Relaxed structures: I-42d AgAlSe2(101) on Pm-3m BaSnO3(110)

2 cells of AgAlSe2(101) on 3 of BaSnO3(110), with [010] along [1-10]; the film is strained by −0.3% and −2.4% in the plane and +1.6% along its normal. The learned potential PET-MAD placed the film on the substrate, for up to three pairs of terminations. DFT then relaxed up to 6 Å on each side of the interface, with the rest of the substrate held and the rest of the film rigid, and the same atoms of each slab alone.

The interface (16 Ag, 16 Al, 21 Ba, 63 O, 32 Se and 21 Sn atoms), relaxed in r2SCAN+rVV10:
169
Lattice="0 5.8312 0 -12.3698 0 0 0 0 56" pbc="T T F"
O -10.307 4.471 7.542
O -6.184 4.471 7.542
O -2.061 4.471 7.542
Ba -8.245 5.684 8.551
Ba -4.122 5.684 8.551
Ba 0.001 5.684 8.551
O -8.245 2.621 8.695
O -4.122 2.621 8.695
O 0.001 2.621 8.695
Sn -10.307 2.974 8.792
Sn -6.183 2.974 8.792
Sn -2.06 2.974 8.792
O -10.308 1.304 9.99
O -6.185 1.304 9.99
O -2.061 1.304 9.99
O -10.312 4.23 10.363
O -6.188 4.23 10.363
O -2.065 4.23 10.363
O -8.247 0.017 11.622
O -4.124 0.017 11.622
O -0.001 0.017 11.622
Sn -10.309 5.826 11.626
Sn -6.185 5.826 11.626
Sn -2.062 5.826 11.626
Ba -8.249 2.889 11.672
Ba -4.126 2.889 11.672
Ba -0.003 2.889 11.672
O -10.308 1.458 13.095
O -6.185 1.458 13.095
O -2.062 1.458 13.095
O -10.308 4.373 13.095
O -6.185 4.373 13.095
O -2.062 4.373 13.095
Ba -8.246 0 14.553
Ba -4.123 0 14.553
Ba 0 0 14.553
Sn -10.308 2.916 14.553
O -8.246 2.916 14.553
Sn -6.185 2.916 14.553
O -4.123 2.916 14.553
Sn -2.062 2.916 14.553
O 0 2.916 14.553
O -10.308 1.458 16.01
O -6.185 1.458 16.01
O -2.062 1.458 16.01
O -10.308 4.373 16.01
O -6.185 4.373 16.01
O -2.062 4.373 16.01
Sn -10.308 0 17.468
O -8.246 0 17.468
Sn -6.185 0 17.468
O -4.123 0 17.468
Sn -2.062 0 17.468
O 0 0 17.468
Ba -8.246 2.916 17.468
Ba -4.123 2.916 17.468
Ba 0 2.916 17.468
O -10.308 1.458 18.926
O -6.185 1.458 18.926
O -2.062 1.458 18.926
O -10.308 4.373 18.926
O -6.185 4.373 18.926
O -2.062 4.373 18.926
Ba -8.246 0 20.384
Ba -4.123 0 20.384
Ba 0 0 20.384
Sn -10.308 2.916 20.384
O -8.246 2.916 20.384
Sn -6.185 2.916 20.384
O -4.123 2.916 20.384
Sn -2.062 2.916 20.384
O 0 2.916 20.384
O -10.308 1.458 21.841
O -6.185 1.458 21.841
O -2.062 1.458 21.841
O -10.308 4.373 21.841
O -6.185 4.373 21.841
O -2.062 4.373 21.841
Ba -4.095 2.915 23.244
Sn -6.189 0.009 23.272
O -4.129 0.04 23.298
Ba -12.356 2.903 23.33
Ba -8.287 2.911 23.292
O -12.353 5.817 23.306
Sn -10.313 5.825 23.327
O -8.259 5.805 23.278
Sn -2.054 5.829 23.296
O -2.058 4.255 24.562
O -10.265 1.486 24.742
O -6.231 4.421 24.738
O -6.288 1.406 24.794
O -1.967 1.377 24.879
O -10.272 4.42 24.94
O -4.165 2.698 25.901
O -8.196 2.805 26.129
Sn -6.167 2.967 26.103
Ba -8.232 0.04 26.152
O -12.345 2.922 26.196
Sn -2.094 2.998 26.205
Ba -4.124 5.814 26.183
Ba -0.126 5.77 26.243
Sn -10.305 2.81 26.326
O -2.276 4.618 27.27
O -10.416 1.174 27.578
O -5.671 4.149 27.663
Se -2.793 1.815 28.6
Se -9.315 4.262 28.589
Al -4.783 3.272 28.9
Al -10.626 0.392 29.126
Se -6.554 1.592 29.221
Se -0.189 4.858 29.479
Al -2.155 0.109 30.164
Al -8.313 2.863 30.262
Se -4.018 4.558 30.745
Se -10.09 1.554 31.072
Ag -5.918 0.392 31.441
Ag -12.181 3.166 31.431
Se -7.631 4.231 32.104
Se -1.649 1.366 32.174
Ag -3.561 3.01 32.837
Ag -9.581 5.665 33.026
Se -5.594 1.564 33.722
Se -11.779 4.479 33.722
Al -1.225 0.116 34.171
Al -7.41 3.031 34.171
Se -9.305 1.759 34.851
Se -3.12 4.674 34.851
Al -5.017 0.117 35.525
Al -11.202 3.032 35.525
Se -0.652 1.569 35.971
Se -6.837 4.484 35.971
Ag -8.828 0.129 36.865
Ag -2.643 3.045 36.865
Se -4.565 1.362 37.512
Se -10.75 4.277 37.512
Ag -0.295 0.141 38.154
Ag -6.48 3.056 38.154
Se -8.463 1.564 39.045
Se -2.278 4.479 39.045
Al -4.094 0.116 39.494
Al -10.279 3.031 39.494
Se -12.174 1.759 40.174
Se -5.989 4.674 40.174
Al -7.886 0.117 40.848
Al -1.701 3.032 40.848
Se -3.521 1.569 41.294
Se -9.706 4.484 41.294
Ag -11.697 0.129 42.189
Ag -5.512 3.045 42.189
Se -7.434 1.362 42.835
Se -1.249 4.277 42.835
Ag -3.164 0.141 43.477
Ag -9.349 3.056 43.477
Se -11.32 1.559 44.372
Se -5.135 4.475 44.372
Al -6.949 0.11 44.808
Al -0.764 3.026 44.808
Se -2.695 1.779 45.481
Se -8.88 4.694 45.481
Al -10.733 0.187 46.274
Al -4.548 3.103 46.274
Se -6.52 1.703 46.543
Se -0.335 4.619 46.543
Ag -8.931 2.704 47.134
Ag -2.747 5.619 47.134
Ag -11.696 2.77 47.842
Ag -5.511 5.686 47.842
Se -10.212 0.91 48.454
Se -4.027 3.826 48.454

The strained slab of I-42d AgAlSe2(101) alone (16 Ag, 16 Al and 32 Se atoms), relaxed in r2SCAN+rVV10:
64
Lattice="0 5.8312 0 -12.3698 0 0 0 0 33.6" pbc="T T F"
Se -2.736 1.63 6.807
Se -8.922 4.546 6.807
Se -6.571 1.686 7.606
Se -0.387 4.602 7.606
Al -4.465 2.643 7.917
Al -10.651 5.559 7.917
Al -2.138 0.117 8.498
Al -8.323 3.033 8.499
Se -10.267 1.694 9.112
Se -4.081 4.61 9.112
Ag -6.147 0.346 9.799
Ag -12.332 3.262 9.799
Se -1.657 1.335 10.519
Se -7.842 4.25 10.519
Ag -9.769 0.111 11.14
Ag -3.584 3.026 11.14
Se -5.595 1.555 12.065
Se -11.779 4.471 12.065
Al -1.226 0.107 12.514
Al -7.41 3.023 12.514
Se -9.305 1.75 13.194
Se -3.12 4.666 13.194
Al -5.018 0.108 13.868
Al -11.203 3.024 13.868
Se -0.653 1.56 14.315
Se -6.838 4.476 14.315
Ag -8.829 0.121 15.209
Ag -2.644 3.036 15.209
Se -4.566 1.353 15.855
Se -10.751 4.269 15.855
Ag -0.296 0.132 16.497
Ag -6.481 3.048 16.497
Se -8.463 1.555 17.388
Se -2.279 4.471 17.388
Al -4.095 0.107 17.837
Al -10.279 3.023 17.837
Se -12.174 1.75 18.518
Se -5.989 4.666 18.518
Al -7.887 0.108 19.191
Al -1.702 3.024 19.191
Se -3.522 1.56 19.638
Se -9.707 4.476 19.638
Ag -11.698 0.121 20.532
Ag -5.513 3.036 20.532
Se -7.435 1.353 21.178
Se -1.25 4.269 21.178
Ag -3.165 0.132 21.82
Ag -9.35 3.048 21.82
Se -11.32 1.551 22.715
Se -5.136 4.466 22.715
Al -6.95 0.102 23.151
Al -0.765 3.018 23.151
Se -2.696 1.77 23.824
Se -8.88 4.686 23.824
Al -10.733 0.178 24.617
Al -4.548 3.094 24.617
Se -6.52 1.695 24.887
Se -0.335 4.611 24.887
Ag -8.932 2.695 25.477
Ag -2.747 5.611 25.477
Ag -11.697 2.761 26.185
Ag -5.512 5.677 26.185
Se -10.213 0.902 26.797
Se -4.028 3.817 26.797

The interface (16 Ag, 16 Al, 21 Ba, 63 O, 32 Se and 21 Sn atoms), relaxed in r2SCAN+rVV10:
169
Lattice="0 5.8312 0 -12.3698 0 0 0 0 56" pbc="T T F"
O -10.307 4.471 7.272
O -6.184 4.471 7.272
O -2.061 4.471 7.272
Ba -8.245 5.684 8.281
Ba -4.122 5.684 8.281
Ba 0.001 5.684 8.281
O -8.245 2.621 8.424
O -4.122 2.621 8.424
O 0.001 2.621 8.424
Sn -10.307 2.974 8.522
Sn -6.183 2.974 8.522
Sn -2.06 2.974 8.522
O -10.308 1.304 9.72
O -6.185 1.304 9.72
O -2.061 1.304 9.72
O -10.312 4.23 10.093
O -6.188 4.23 10.093
O -2.065 4.23 10.093
O -8.247 0.017 11.352
O -4.124 0.017 11.352
O -0.001 0.017 11.352
Ba -8.249 2.889 11.402
Ba -4.126 2.889 11.402
Ba -0.003 2.889 11.402
Sn -10.309 5.826 11.356
Sn -6.185 5.826 11.356
Sn -2.062 5.826 11.356
O -10.308 1.458 12.825
O -6.185 1.458 12.825
O -2.062 1.458 12.825
O -10.308 4.373 12.825
O -6.185 4.373 12.825
O -2.062 4.373 12.825
Ba -8.246 0 14.282
Ba -4.123 0 14.282
Ba 0 0 14.282
Sn -10.308 2.916 14.282
O -8.246 2.916 14.282
Sn -6.185 2.916 14.282
O -4.123 2.916 14.282
Sn -2.062 2.916 14.282
O 0 2.916 14.282
O -10.308 1.458 15.74
O -6.185 1.458 15.74
O -2.062 1.458 15.74
O -10.308 4.373 15.74
O -6.185 4.373 15.74
O -2.062 4.373 15.74
Sn -10.308 0 17.198
O -8.246 0 17.198
Sn -6.185 0 17.198
O -4.123 0 17.198
Sn -2.062 0 17.198
O 0 0 17.198
Ba -8.246 2.916 17.198
Ba -4.123 2.916 17.198
Ba 0 2.916 17.198
O -10.308 1.458 18.656
O -6.185 1.458 18.656
O -2.062 1.458 18.656
O -10.308 4.373 18.656
O -6.185 4.373 18.656
O -2.062 4.373 18.656
Ba -8.246 0 20.114
Ba -4.123 0 20.114
Ba 0 0 20.114
Sn -10.308 2.916 20.114
O -8.246 2.916 20.114
Sn -6.185 2.916 20.114
O -4.123 2.916 20.114
Sn -2.062 2.916 20.114
O 0 2.916 20.114
O -10.308 1.458 21.571
O -6.185 1.458 21.571
O -2.062 1.458 21.571
O -10.308 4.373 21.571
O -6.185 4.373 21.571
O -2.062 4.373 21.571
O -8.244 0.006 23.044
Sn -6.18 0.004 23.034
O -4.118 0.031 23.009
O -0.006 0.024 23.024
Ba -12.344 2.895 23.011
Ba -8.268 2.912 23
Ba -4.123 2.894 22.986
Sn -2.061 5.814 23.027
Sn -10.315 0.004 23.057
O -10.35 4.268 24.339
O -6.117 4.284 24.321
O -2.07 4.264 24.358
O -2.067 1.275 24.638
O -10.289 1.341 24.661
O -6.194 1.302 24.675
O -8.241 2.844 25.749
Sn -2.058 2.883 25.829
Sn -6.188 2.984 25.833
O -12.335 2.664 25.907
O -4.144 2.69 25.879
Sn -10.302 3.006 25.925
Ba -4.117 5.664 26.125
Ba -8.27 5.794 26.059
Ba -0.044 5.734 26.159
O -10.357 4.606 27.11
O -2.003 4.236 27.223
O -6.21 4.398 27.19
Se -9.205 2.099 28.702
Ag -2.016 2.54 28.673
Ag -7.505 3.977 29.04
Se -2.909 0.262 29.1
Ag -10.449 4.461 29.42
Ag -4.716 1.625 30.262
Se -6.839 0.159 30.541
Se -0.436 3.434 30.606
Al -8.731 1.585 30.95
Al -2.272 4.927 31.059
Se -10.612 0.315 31.631
Se -4.215 3.618 31.716
Al 0 1.812 32.326
Al -6.249 4.633 32.402
Se -8.053 3.094 32.727
Se -1.84 0.447 32.936
Ag -3.933 1.874 33.649
Ag -9.969 4.663 33.719
Se -5.747 0.093 34.348
Se -11.932 3.008 34.348
Ag -7.662 1.787 34.99
Ag -1.477 4.703 34.99
Se -9.644 0.295 35.882
Se -3.459 3.21 35.882
Al -11.46 1.762 36.331
Al -5.275 4.678 36.331
Se -0.985 0.49 37.011
Se -7.17 3.405 37.011
Al -2.883 1.763 37.685
Al -9.068 4.679 37.685
Se -4.703 0.3 38.131
Se -10.887 3.215 38.131
Ag -6.694 1.776 39.025
Ag -0.509 4.691 39.025
Se -8.616 0.093 39.672
Se -2.431 3.008 39.672
Ag -10.531 1.787 40.314
Ag -4.346 4.703 40.314
Se -0.143 0.295 41.205
Se -6.328 3.21 41.205
Al -1.959 1.762 41.654
Al -8.144 4.678 41.654
Se -3.854 0.49 42.334
Se -10.039 3.405 42.334
Al -5.752 1.763 43.008
Al -11.937 4.679 43.008
Se -7.572 0.3 43.454
Se -1.387 3.215 43.454
Ag -9.575 1.756 44.38
Ag -3.39 4.672 44.38
Se -11.506 0.079 44.996
Se -5.321 2.994 44.996
Ag -0.851 1.981 45.705
Ag -7.036 4.897 45.705
Se -2.912 0.435 46.408
Se -9.097 3.351 46.408
Al -4.853 1.779 47.031
Al -11.038 4.694 47.031
Al -8.711 1.383 47.6
Al -2.526 4.299 47.6
Se -6.607 0.417 47.901
Se -0.423 3.332 47.901
Se -10.445 0.383 48.718
Se -4.26 3.298 48.718

The strained slab of I-42d AgAlSe2(101) alone (16 Ag, 16 Al and 32 Se atoms), relaxed in r2SCAN+rVV10:
64
Lattice="0 5.8312 0 -12.3698 0 0 0 0 33.6" pbc="T T F"
Se -9.153 2.536 6.802
Se -2.968 5.453 6.803
Ag -1.48 1.478 7.412
Ag -7.665 4.393 7.412
Ag -4.246 1.413 8.134
Ag -10.431 4.328 8.134
Se -6.659 0.412 8.713
Se -0.474 3.327 8.712
Al -8.631 1.809 8.982
Al -2.446 4.725 8.983
Se -10.48 0.484 9.786
Se -4.295 3.399 9.786
Al -0.04 1.736 10.45
Al -6.225 4.652 10.45
Se -1.853 0.265 10.883
Se -8.038 3.18 10.883
Ag -3.821 1.76 11.791
Ag -10.006 4.676 11.791
Se -5.741 0.066 12.428
Se -11.926 2.982 12.428
Ag -7.656 1.76 13.07
Ag -1.472 4.676 13.07
Se -9.639 0.268 13.961
Se -3.454 3.184 13.961
Al -11.455 1.736 14.41
Al -5.27 4.651 14.41
Se -0.98 0.463 15.091
Se -7.165 3.378 15.091
Al -2.877 1.737 15.764
Al -9.062 4.652 15.764
Se -4.697 0.273 16.211
Se -10.882 3.189 16.211
Ag -6.688 1.749 17.105
Ag -0.503 4.665 17.105
Se -8.61 0.066 17.751
Se -2.425 2.982 17.751
Ag -10.525 1.76 18.393
Ag -4.34 4.676 18.393
Se -0.138 0.268 19.285
Se -6.323 3.184 19.285
Al -1.954 1.736 19.733
Al -8.139 4.651 19.733
Se -3.849 0.463 20.414
Se -10.034 3.378 20.414
Al -5.746 1.737 21.087
Al -11.931 4.652 21.087
Se -7.566 0.273 21.534
Se -1.381 3.189 21.534
Ag -9.57 1.729 22.46
Ag -3.385 4.645 22.46
Se -11.501 0.052 23.076
Se -5.316 2.967 23.076
Ag -0.845 1.954 23.785
Ag -7.03 4.87 23.785
Se -2.906 0.409 24.488
Se -9.091 3.324 24.488
Al -4.848 1.752 25.111
Al -11.033 4.668 25.111
Al -8.705 1.356 25.68
Al -2.52 4.272 25.68
Se -6.602 0.39 25.98
Se -0.417 3.305 25.98
Se -10.44 0.356 26.798
Se -4.255 3.272 26.798
